Relaxed structures from a DFT study of Mo substituting for Rh at the Σ3 (112)[1-10] symmetric tilt grain boundary in CsCl-type RhAl

They can include metastable forms and reference structures, such as a clean host or a free molecule. Learned potentials proposed many of the starting structures, and made any amorphous part.

A slab (Al96MoRh95), relaxed in r2SCAN with the first 24 atoms held:
192
Lattice="8.4246 5.159 0 -8.4246 5.159 0 0 0 41.01" pbc="T T F"
Rh -4.213 4.344 18.525
Rh 0 4.344 18.525
Rh 4.213 4.344 18.525
Rh 0 9.503 18.525
Al 0 1.785 18.557
Al -4.212 6.944 18.557
Al 0 6.944 18.557
Al 4.212 6.944 18.557
Rh -2.107 2.648 19.896
Rh 2.106 2.648 19.896
Al -6.319 5.22 19.896
Al -2.106 5.22 19.896
Al 2.106 5.22 19.896
Al 6.318 5.22 19.896
Rh -2.106 7.807 19.896
Rh 2.106 7.807 19.896
Al 0 1.784 21.236
Al -4.212 6.943 21.236
Al 0 6.943 21.236
Al 4.212 6.943 21.236
Rh -4.213 4.344 21.27
Rh 0 4.344 21.27
Rh 4.213 4.344 21.27
Rh 0 9.503 21.27
Al -4.217 3.426 6.513
Al -0.005 3.426 6.513
Al 4.208 3.426 6.513
Al -0.005 8.585 6.513
Rh -0.005 0.837 6.588
Rh -4.217 5.996 6.588
Rh -0.005 5.996 6.588
Rh 4.207 5.996 6.588
Al -2.112 1.678 7.527
Al 2.101 1.678 7.526
Al -2.112 6.837 7.527
Al 2.101 6.837 7.527
Rh -6.323 4.235 7.652
Rh -2.111 4.235 7.652
Rh 2.101 4.234 7.652
Rh 6.314 4.235 7.652
Rh -0.006 2.572 8.915
Al -4.219 5.157 8.858
Al -0.006 5.157 8.858
Al 4.206 5.157 8.858
Al 8.418 5.157 8.858
Rh -4.219 7.731 8.915
Rh -0.006 7.731 8.915
Rh 4.206 7.731 8.915
Al -2.113 3.444 10.038
Al 2.1 3.444 10.038
Al -2.112 8.602 10.038
Al 2.1 8.602 10.038
Rh -6.325 6.027 10.101
Rh -2.112 6.027 10.101
Rh 2.1 6.027 10.101
Rh 6.312 6.027 10.101
Al -0.005 1.725 11.295
Rh -4.218 4.304 11.304
Rh -0.006 4.304 11.305
Rh 4.206 4.304 11.305
Al -4.218 6.884 11.295
Al -0.006 6.884 11.295
Al 4.207 6.884 11.295
Rh -0.006 9.463 11.304
Rh -2.111 2.603 12.522
Rh 2.101 2.603 12.522
Al -6.323 5.175 12.501
Al -2.111 5.175 12.501
Al 2.101 5.175 12.501
Al 6.314 5.175 12.501
Rh -2.111 7.762 12.522
Rh 2.101 7.762 12.522
Rh -0.004 0.876 13.721
Al -4.216 3.463 13.721
Al -0.004 3.463 13.721
Al 4.208 3.463 13.721
Rh -4.216 6.035 13.721
Rh -0.004 6.035 13.721
Rh 4.208 6.035 13.721
Al -0.004 8.622 13.721
Al -2.109 1.745 14.948
Al 2.103 1.745 14.948
Rh -6.321 4.331 14.945
Rh -2.109 4.331 14.945
Rh 2.103 4.331 14.945
Rh 6.315 4.331 14.945
Al -2.109 6.904 14.948
Al 2.103 6.904 14.948
Rh -4.214 2.608 16.123
Rh -0.002 2.608 16.123
Rh 4.21 2.608 16.123
Rh -0.002 7.767 16.123
Al -0.002 0.034 16.169
Al -4.214 5.193 16.169
Al -0.002 5.193 16.169
Al 4.21 5.193 16.169
Al -2.107 3.476 17.414
Al 2.105 3.477 17.413
Rh -6.32 6.07 17.387
Rh -2.107 6.069 17.387
Rh 2.105 6.07 17.387
Rh 6.317 6.07 17.387
Al -2.107 8.636 17.413
Al 2.105 8.636 17.413
Al -2.107 3.477 22.378
Al 2.105 3.477 22.377
Rh -6.32 6.071 22.406
Rh -2.107 6.071 22.407
Rh 2.105 6.071 22.406
Rh 6.317 6.07 22.407
Al -2.107 8.636 22.378
Al 2.105 8.636 22.377
Al -0.002 0.036 23.625
Al -4.214 5.195 23.624
Al -0.002 5.195 23.624
Al 4.21 5.195 23.624
Rh -4.214 2.61 23.671
Rh -0.002 2.61 23.671
Rh 4.21 2.61 23.671
Rh -0.002 7.769 23.671
Al -2.109 1.746 24.841
Al 2.103 1.746 24.84
Al -2.109 6.905 24.841
Al 2.103 6.905 24.84
Rh -6.321 4.33 24.851
Rh -2.109 4.33 24.853
Rh 2.103 4.33 24.851
Rh 6.315 4.329 24.852
Rh -0.005 0.883 26.07
Al -4.216 3.468 26.074
Al -0.004 3.468 26.074
Al 4.208 3.468 26.074
Rh -4.216 6.042 26.071
Rh -0.004 6.042 26.071
Rh 4.209 6.043 26.071
Al -0.004 8.627 26.074
Rh -2.111 2.6 27.281
Rh 2.1 2.601 27.279
Al -6.324 5.181 27.281
Al -2.112 5.181 27.284
Al 2.101 5.181 27.282
Al 6.313 5.18 27.282
Rh -2.111 7.76 27.281
Rh 2.102 7.76 27.279
Al -0.006 1.737 28.51
Rh -4.218 4.323 28.49
Rh -0.007 4.323 28.49
Rh 4.206 4.324 28.488
Al -4.218 6.895 28.505
Al -0.006 6.895 28.506
Al 4.206 6.896 28.51
Rh -0.006 9.483 28.488
Al -2.113 3.448 29.716
Al 2.098 3.448 29.711
Rh -6.325 6.03 29.7
Rh -2.113 6.03 29.706
Rh 2.099 6.029 29.7
Rh 6.312 6.027 29.703
Al -2.113 8.608 29.72
Al 2.101 8.607 29.712
Rh -4.218 2.591 30.909
Rh -0.008 2.592 30.909
Rh 4.2 2.591 30.896
Rh -0.002 7.749 30.896
Al -0.009 0.009 30.968
Al -4.217 5.171 30.973
Al -0.011 5.17 30.973
Al 4.208 5.169 30.969
Al -2.114 1.709 32.149
Rh -6.319 4.304 32.088
Rh -2.114 4.292 32.093
Rh 2.092 4.304 32.087
Rh 6.311 4.284 32.104
Al 2.103 1.723 32.151
Al -2.114 6.884 32.174
Al 2.094 6.882 32.152
Rh -0.002 0.808 33.35
Al 4.199 3.429 33.432
Rh -4.196 5.986 33.358
Rh -0.031 5.987 33.358
Rh 4.201 5.966 33.351
Al -0.001 8.588 33.434
Al -4.228 3.406 33.484
Al 0.002 3.406 33.482
Rh -2.113 2.545 34.411
Rh 2.118 2.576 34.417
Rh 2.082 7.735 34.418
Al -2.115 5.063 34.519
Al -6.308 5.168 34.486
Al 2.081 5.168 34.485
Al 6.313 5.136 34.555
Mo -2.112 7.665 34.656

A slab (Al96MoRh95), relaxed in r2SCAN with the first 24 atoms held:
192
Lattice="8.4246 5.159 0 -8.4246 5.159 0 0 0 41.01" pbc="T T F"
Rh -4.213 4.344 18.525
Rh 0 4.344 18.525
Rh 4.213 4.344 18.525
Rh 0 9.503 18.525
Al 0 1.785 18.557
Al -4.212 6.944 18.557
Al 0 6.944 18.557
Al 4.212 6.944 18.557
Rh -2.107 2.648 19.896
Rh 2.106 2.648 19.896
Al -6.319 5.22 19.896
Al -2.106 5.22 19.896
Al 2.106 5.22 19.896
Al 6.318 5.22 19.896
Rh -2.106 7.807 19.896
Rh 2.106 7.807 19.896
Al 0 1.784 21.236
Al -4.212 6.943 21.236
Al 0 6.943 21.236
Al 4.212 6.943 21.236
Rh -4.213 4.344 21.27
Rh 0 4.344 21.27
Rh 4.213 4.344 21.27
Rh 0 9.503 21.27
Al -4.217 3.42 6.514
Al -0.005 3.421 6.514
Al 4.207 3.42 6.514
Al -0.005 8.579 6.514
Rh -0.005 0.831 6.588
Rh -4.217 5.99 6.588
Rh -0.005 5.99 6.588
Rh 4.207 5.99 6.588
Al -2.112 1.672 7.527
Al 2.1 1.672 7.527
Al -2.112 6.831 7.527
Al 2.1 6.831 7.527
Rh -6.324 4.228 7.652
Rh -2.111 4.228 7.652
Rh 2.101 4.228 7.652
Rh 6.313 4.228 7.652
Rh -0.007 2.566 8.916
Al -4.219 5.152 8.859
Al -0.007 5.152 8.859
Al 4.206 5.152 8.859
Rh -4.219 7.725 8.916
Rh -0.007 7.725 8.916
Rh 4.205 7.725 8.916
Al -0.007 10.311 8.859
Al -2.113 3.438 10.039
Al 2.099 3.438 10.039
Al -2.113 8.597 10.039
Al 2.099 8.597 10.039
Rh -6.325 6.021 10.102
Rh -2.113 6.021 10.102
Rh 2.1 6.021 10.102
Rh 6.312 6.021 10.102
Al -0.006 1.72 11.296
Rh -4.218 4.299 11.305
Rh -0.006 4.299 11.305
Rh 4.206 4.299 11.305
Al -4.218 6.879 11.296
Al -0.006 6.879 11.295
Al 4.207 6.879 11.296
Rh -0.006 9.458 11.305
Rh -2.112 2.599 12.523
Rh 2.101 2.599 12.523
Al -6.324 5.17 12.502
Al -2.111 5.17 12.502
Al 2.101 5.17 12.502
Al 6.313 5.17 12.502
Rh -2.112 7.757 12.523
Rh 2.101 7.758 12.523
Rh -0.004 0.873 13.722
Al -4.216 3.46 13.721
Al -0.004 3.46 13.721
Al 4.208 3.46 13.721
Rh -4.217 6.032 13.722
Rh -0.004 6.032 13.722
Rh 4.208 6.032 13.722
Al -0.004 8.619 13.721
Al -2.109 1.742 14.948
Al 2.103 1.742 14.948
Rh -6.322 4.328 14.946
Rh -2.109 4.328 14.946
Rh 2.103 4.328 14.946
Rh 6.315 4.328 14.946
Al -2.109 6.901 14.948
Al 2.103 6.901 14.948
Rh -4.214 2.606 16.123
Rh -0.002 2.606 16.123
Rh 4.21 2.606 16.123
Rh -0.002 7.765 16.123
Al -0.002 0.033 16.169
Al -4.215 5.192 16.169
Al -0.002 5.192 16.169
Al 4.21 5.192 16.169
Al -2.107 3.476 17.414
Al 2.105 3.476 17.414
Rh -6.32 6.069 17.387
Rh -2.107 6.069 17.387
Rh 2.105 6.069 17.387
Rh 6.317 6.069 17.387
Al -2.107 8.635 17.414
Al 2.105 8.635 17.414
Al -2.107 3.476 22.377
Al 2.106 3.475 22.377
Rh -6.319 6.069 22.406
Rh -2.107 6.069 22.406
Rh 2.105 6.068 22.406
Rh 6.317 6.068 22.405
Al -2.107 8.634 22.378
Al 2.105 8.634 22.378
Al -0.002 0.032 23.625
Al -4.215 5.192 23.625
Al -0.002 5.192 23.625
Al 4.211 5.191 23.625
Rh -4.215 2.607 23.669
Rh -0.001 2.607 23.669
Rh 4.21 2.607 23.671
Rh -0.002 7.766 23.671
Al -2.109 1.741 24.839
Al 2.103 1.74 24.842
Rh -6.322 4.324 24.849
Rh -2.109 4.328 24.846
Rh 2.104 4.324 24.849
Al -2.109 6.9 24.843
Al 2.104 6.899 24.842
Rh 6.316 4.324 24.851
Rh -0.005 0.876 26.066
Al -4.217 3.462 26.073
Al -0.003 3.462 26.073
Al 4.209 3.46 26.077
Rh -4.218 6.035 26.069
Rh -0.003 6.035 26.069
Rh 4.21 6.035 26.066
Al -0.004 8.619 26.078
Rh -2.111 2.602 27.262
Rh 2.098 2.589 27.276
Al -6.327 5.168 27.283
Al -2.111 5.173 27.284
Al 2.105 5.168 27.283
Al 6.314 5.175 27.287
Rh -2.111 7.747 27.28
Rh 2.104 7.747 27.276
Al -0.012 1.726 28.509
Rh -4.22 4.311 28.486
Rh -0.003 4.312 28.486
Rh 4.206 4.307 28.482
Al -4.222 6.882 28.516
Al -0.001 6.882 28.515
Al 4.214 6.885 28.509
Rh -0.005 9.465 28.482
Al -2.112 3.435 29.71
Al 2.102 3.43 29.718
Rh -6.337 6.007 29.693
Rh -2.112 6.008 29.7
Rh 2.114 6.007 29.694
Rh 6.312 6.046 29.674
Al -2.113 8.591 29.711
Al 2.098 8.59 29.718
Rh -4.225 2.592 30.908
Rh 0.001 2.592 30.907
Rh 4.176 2.558 30.9
Rh 0.022 7.717 30.9
Al 0.006 0.011 30.975
Al -4.226 5.163 30.974
Al 0.001 5.162 30.974
Al 4.195 5.169 30.976
Mo 6.313 4.25 32.123
Rh -6.321 4.292 32.102
Rh -2.112 4.276 32.091
Rh 2.097 4.292 32.102
Al -2.112 1.7 32.158
Al 2.107 1.717 32.16
Al -2.112 6.826 32.174
Al 2.093 6.877 32.16
Rh 0.038 0.833 33.386
Rh -4.221 5.933 33.38
Rh 0 5.934 33.381
Rh 4.166 5.994 33.386
Al -4.229 3.395 33.479
Al 0.007 3.395 33.48
Al 4.219 3.4 33.492
Al -0.017 8.557 33.492
Rh -2.111 2.557 34.43
Rh 2.128 2.575 34.447
Rh 2.076 7.733 34.448
Al -2.11 5.111 34.496
Al -6.33 5.152 34.514
Al 2.109 5.151 34.514
Al 6.313 5.153 34.516
Rh -2.111 7.659 34.494

A slab (Al96MoRh95, net moment 2 μB), relaxed in r2SCAN with the first 24 atoms held:
192
Lattice="8.4246 5.159 0 -8.4246 5.159 0 0 0 41.01" pbc="T T F"
Rh -4.213 4.344 18.525
Rh 0 4.344 18.525
Rh 4.213 4.344 18.525
Rh 0 9.503 18.525
Al 0 1.785 18.557
Al -4.212 6.944 18.557
Al 0 6.944 18.557
Al 4.212 6.944 18.557
Rh -2.107 2.648 19.896
Rh 2.106 2.648 19.896
Al -6.319 5.22 19.896
Al -2.106 5.22 19.896
Al 2.106 5.22 19.896
Al 6.318 5.22 19.896
Rh -2.106 7.807 19.896
Rh 2.106 7.807 19.896
Al 0 1.784 21.236
Al -4.212 6.943 21.236
Al 0 6.943 21.236
Al 4.212 6.943 21.236
Rh -4.213 4.344 21.27
Rh 0 4.344 21.27
Rh 4.213 4.344 21.27
Rh 0 9.503 21.27
Al -4.217 3.42 6.513
Al -0.005 3.42 6.513
Al 4.207 3.42 6.513
Al -0.005 8.579 6.513
Rh -0.005 0.831 6.588
Rh -4.217 5.99 6.588
Rh -0.005 5.99 6.588
Rh 4.207 5.99 6.588
Al -2.112 1.672 7.526
Al 2.1 1.672 7.526
Al -2.112 6.831 7.526
Al 2.1 6.831 7.526
Rh -6.323 4.228 7.651
Rh -2.111 4.228 7.651
Rh 2.101 4.228 7.651
Rh 6.313 4.228 7.651
Rh -0.007 2.566 8.915
Al -4.219 5.152 8.858
Al -0.007 5.152 8.858
Al 4.206 5.152 8.858
Rh -4.219 7.725 8.915
Rh -0.007 7.725 8.915
Rh 4.206 7.725 8.915
Al -0.007 10.31 8.858
Al -2.113 3.438 10.038
Al 2.1 3.438 10.038
Al -2.113 8.597 10.038
Al 2.1 8.597 10.038
Rh -6.325 6.021 10.101
Rh -2.113 6.021 10.101
Rh 2.1 6.021 10.101
Rh 6.312 6.021 10.101
Al -0.006 1.72 11.295
Rh -4.218 4.299 11.304
Rh -0.006 4.299 11.304
Rh 4.206 4.299 11.304
Al -4.218 6.879 11.295
Al -0.006 6.879 11.295
Al 4.207 6.879 11.295
Rh -0.006 9.458 11.304
Rh -2.112 2.598 12.522
Rh 2.101 2.598 12.522
Al -6.323 5.17 12.501
Al -2.111 5.17 12.501
Al 2.101 5.17 12.501
Al 6.314 5.17 12.501
Rh -2.112 7.757 12.522
Rh 2.101 7.757 12.522
Rh -0.004 0.873 13.721
Al -4.216 3.46 13.721
Al -0.004 3.46 13.721
Al 4.208 3.46 13.721
Rh -4.216 6.032 13.721
Rh -0.004 6.032 13.721
Rh 4.208 6.032 13.721
Al -0.004 8.619 13.721
Al -2.109 1.742 14.948
Al 2.103 1.742 14.948
Rh -6.321 4.328 14.945
Rh -2.109 4.328 14.945
Rh 2.103 4.328 14.945
Rh 6.315 4.328 14.945
Al -2.109 6.901 14.948
Al 2.103 6.901 14.948
Rh -4.214 2.606 16.123
Rh -0.002 2.606 16.123
Rh 4.21 2.606 16.123
Rh -0.002 7.765 16.123
Al -0.002 0.032 16.169
Al -4.214 5.191 16.169
Al -0.002 5.191 16.169
Al 4.21 5.191 16.169
Al -2.107 3.475 17.414
Al 2.105 3.475 17.413
Rh -6.319 6.068 17.387
Rh -2.107 6.068 17.387
Rh 2.105 6.068 17.387
Rh 6.317 6.069 17.387
Al -2.107 8.634 17.413
Al 2.105 8.634 17.413
Al -2.107 3.475 22.377
Al 2.105 3.475 22.377
Rh -6.319 6.068 22.407
Rh -2.107 6.068 22.407
Rh 2.105 6.068 22.407
Rh 6.317 6.068 22.407
Al -2.107 8.634 22.377
Al 2.105 8.634 22.377
Al -0.002 0.033 23.624
Al -4.215 5.192 23.625
Al -0.002 5.192 23.624
Al 4.21 5.192 23.625
Rh -4.214 2.606 23.673
Rh -0.002 2.607 23.671
Rh 4.21 2.607 23.671
Rh -0.002 7.766 23.67
Al -2.109 1.741 24.841
Al 2.103 1.741 24.84
Al -2.109 6.9 24.84
Al 2.103 6.9 24.842
Rh -6.321 4.325 24.851
Rh -2.109 4.325 24.852
Rh 2.103 4.325 24.851
Rh 6.315 4.326 24.851
Rh -0.004 0.878 26.069
Al -4.216 3.463 26.076
Al -0.003 3.462 26.073
Al 4.208 3.462 26.075
Rh -4.216 6.038 26.072
Rh -0.004 6.037 26.069
Rh 4.208 6.034 26.076
Al -0.004 8.621 26.073
Rh -2.111 2.594 27.281
Rh 2.102 2.594 27.279
Al -6.323 5.173 27.28
Al -2.112 5.173 27.28
Al 2.102 5.172 27.282
Al 6.312 5.172 27.282
Rh -2.112 7.753 27.278
Rh 2.1 7.752 27.281
Al -0.006 1.727 28.504
Rh -4.219 4.318 28.49
Rh -0.004 4.313 28.488
Rh 4.206 4.307 28.501
Al -4.218 6.888 28.519
Al -0.006 6.886 28.503
Al 4.206 6.889 28.508
Rh -0.008 9.473 28.488
Al -2.113 3.444 29.719
Al 2.105 3.435 29.718
Rh -6.327 6.019 29.694
Rh -2.11 6.018 29.693
Rh 2.101 6.018 29.7
Rh 6.31 6.017 29.7
Al -2.118 8.594 29.718
Al 2.099 8.603 29.719
Rh -4.219 2.591 30.898
Rh -0.01 2.576 30.9
Rh -4.219 7.723 30.942
Rh -0.004 7.735 30.9
Al -4.22 5.166 30.993
Al -0.012 5.152 30.967
Al 4.205 5.152 30.967
Al -0.004 10.312 30.967
Al -2.12 1.717 32.141
Al 2.085 1.703 32.137
Rh -6.325 4.294 32.11
Rh -2.116 4.294 32.11
Rh 2.087 4.284 32.097
Rh 6.322 4.284 32.096
Al -2.098 6.862 32.136
Al 2.105 6.876 32.14
Rh 4.205 5.957 33.336
Rh -0.035 0.791 33.358
Al -0.011 3.378 33.436
Rh 0.022 5.95 33.358
Al -0.004 8.538 33.437
Al -4.22 3.351 33.454
Al 4.204 3.485 33.513
Mo -4.218 6.001 33.589
Rh -2.107 2.534 34.429
Rh 2.086 2.498 34.423
Rh -2.1 7.657 34.422
Rh 2.092 7.693 34.428
Al 2.121 5.126 34.503
Al 6.29 5.126 34.503
Al -6.487 5.07 34.589
Al -1.949 5.07 34.59

A slab (Al96MoRh95, net moment 2.6 μB), relaxed in r2SCAN with the first 24 atoms held:
192
Lattice="8.4246 5.159 0 -8.4246 5.159 0 0 0 41.01" pbc="T T F"
Rh -4.213 4.344 18.525
Rh 0 4.344 18.525
Rh 4.213 4.344 18.525
Rh 0 9.503 18.525
Al 0 1.785 18.557
Al -4.212 6.944 18.557
Al 0 6.944 18.557
Al 4.212 6.944 18.557
Rh -2.107 2.648 19.896
Rh 2.106 2.648 19.896
Al -6.319 5.22 19.896
Al -2.106 5.22 19.896
Al 2.106 5.22 19.896
Al 6.318 5.22 19.896
Rh -2.106 7.807 19.896
Rh 2.106 7.807 19.896
Al 0 1.784 21.236
Al -4.212 6.943 21.236
Al 0 6.943 21.236
Al 4.212 6.943 21.236
Rh -4.213 4.344 21.27
Rh 0 4.344 21.27
Rh 4.213 4.344 21.27
Rh 0 9.503 21.27
Al -4.217 3.421 6.513
Al -0.005 3.421 6.513
Al 4.207 3.421 6.513
Al -0.005 8.579 6.513
Rh -0.005 0.831 6.588
Rh -4.217 5.99 6.588
Rh -0.005 5.99 6.588
Rh 4.207 5.99 6.588
Al -2.112 1.673 7.527
Al 2.1 1.673 7.527
Al -2.112 6.832 7.527
Al 2.101 6.832 7.527
Rh -6.323 4.229 7.652
Rh -2.111 4.229 7.652
Rh 2.101 4.229 7.652
Rh 6.313 4.229 7.652
Rh -0.007 2.567 8.915
Al -4.219 5.152 8.858
Al -0.007 5.152 8.858
Al 4.206 5.152 8.858
Rh -4.219 7.726 8.915
Rh -0.007 7.726 8.915
Rh 4.206 7.726 8.915
Al -0.006 10.311 8.858
Al -2.113 3.438 10.039
Al 2.1 3.438 10.039
Al -2.113 8.597 10.039
Al 2.1 8.597 10.039
Rh -6.325 6.021 10.101
Rh -2.113 6.021 10.101
Rh 2.1 6.021 10.101
Rh 6.312 6.021 10.101
Al -0.006 1.72 11.295
Rh -4.218 4.299 11.305
Rh -0.006 4.299 11.305
Rh 4.206 4.299 11.305
Al -4.218 6.879 11.295
Al -0.006 6.879 11.295
Al 4.207 6.879 11.295
Rh -0.006 9.458 11.305
Rh -2.112 2.598 12.522
Rh 2.101 2.598 12.522
Al -6.323 5.17 12.501
Al -2.111 5.17 12.501
Al 2.101 5.17 12.501
Al 6.313 5.17 12.501
Rh -2.112 7.758 12.522
Rh 2.101 7.757 12.522
Rh -0.004 0.873 13.722
Al -4.216 3.46 13.721
Al -0.004 3.46 13.721
Al 4.208 3.46 13.721
Rh -4.216 6.032 13.722
Rh -0.004 6.032 13.722
Rh 4.208 6.032 13.722
Al -0.004 8.619 13.721
Al -2.109 1.742 14.948
Al 2.103 1.742 14.948
Rh -6.322 4.328 14.946
Rh -2.109 4.328 14.945
Rh 2.103 4.328 14.946
Rh 6.315 4.328 14.946
Al -2.109 6.901 14.948
Al 2.103 6.901 14.948
Rh -4.214 2.606 16.123
Rh -0.002 2.606 16.123
Rh 4.21 2.606 16.123
Rh -0.002 7.765 16.123
Al -0.002 0.033 16.169
Al -4.215 5.191 16.169
Al -0.002 5.191 16.169
Al 4.21 5.191 16.169
Al -2.107 3.475 17.414
Al 2.105 3.475 17.414
Rh -6.32 6.069 17.387
Rh -2.107 6.068 17.387
Rh 2.105 6.069 17.387
Rh 6.317 6.069 17.387
Al -2.107 8.634 17.413
Al 2.105 8.634 17.413
Al -2.107 3.475 22.377
Al 2.105 3.475 22.377
Rh -6.32 6.068 22.407
Rh -2.107 6.069 22.406
Rh 2.105 6.068 22.406
Rh 6.317 6.068 22.407
Al -2.107 8.634 22.377
Al 2.105 8.634 22.377
Al -0.002 0.033 23.625
Al -4.215 5.192 23.624
Al -0.002 5.192 23.624
Al 4.21 5.192 23.625
Rh -4.214 2.606 23.671
Rh -0.002 2.607 23.671
Rh 4.21 2.607 23.671
Rh -0.002 7.766 23.672
Al -2.109 1.741 24.841
Al 2.103 1.741 24.841
Al -2.109 6.9 24.841
Al 2.103 6.9 24.841
Rh -6.321 4.325 24.852
Rh -2.109 4.325 24.85
Rh 2.103 4.325 24.852
Rh 6.315 4.325 24.852
Rh -0.005 0.877 26.072
Al -4.216 3.462 26.074
Al -0.004 3.462 26.074
Al 4.208 3.463 26.075
Rh -4.216 6.036 26.071
Rh -0.004 6.037 26.071
Rh 4.209 6.036 26.073
Al -0.004 8.622 26.075
Rh -2.111 2.593 27.282
Rh 2.1 2.594 27.28
Al -6.324 5.174 27.282
Al -2.112 5.172 27.278
Al 2.101 5.174 27.282
Al 6.313 5.173 27.282
Rh -2.111 7.753 27.282
Rh 2.102 7.753 27.28
Al -0.006 1.728 28.511
Rh -4.218 4.314 28.491
Rh -0.008 4.314 28.49
Rh 4.206 4.316 28.492
Al -4.221 6.887 28.503
Al -0.004 6.888 28.504
Al 4.206 6.887 28.511
Rh -0.006 9.475 28.492
Al -2.113 3.435 29.715
Al 2.095 3.44 29.712
Rh -6.323 6.02 29.704
Rh -2.113 6.019 29.695
Rh 2.097 6.02 29.703
Rh 6.312 6.014 29.707
Al -2.113 8.601 29.722
Al 2.104 8.599 29.713
Rh -0.009 2.579 30.911
Rh 4.197 2.581 30.899
Rh 0 7.74 30.899
Rh 4.206 7.737 30.912
Al -4.211 5.161 30.973
Al -0.018 5.161 30.973
Al 4.206 5.158 30.974
Al 8.416 5.157 30.974
Al -2.114 1.693 32.147
Rh -6.303 4.299 32.092
Rh -2.114 4.278 32.093
Rh 2.074 4.3 32.091
Rh 6.31 4.251 32.129
Al -2.114 6.864 32.134
Al 2.104 1.712 32.157
Al 2.092 6.871 32.157
Rh 0.001 0.789 33.355
Al 4.165 3.423 33.414
Rh 4.197 5.946 33.357
Rh -4.157 5.989 33.374
Rh -0.069 5.991 33.373
Al 0.031 8.584 33.417
Al -4.225 3.389 33.493
Al -0.002 3.389 33.492
Rh -2.113 2.513 34.411
Rh 2.114 2.563 34.419
Rh 2.084 7.723 34.419
Al -2.113 4.993 34.528
Al -6.294 5.161 34.493
Al 2.066 5.161 34.492
Al 6.313 5.148 34.55
Mo -2.115 7.621 34.694
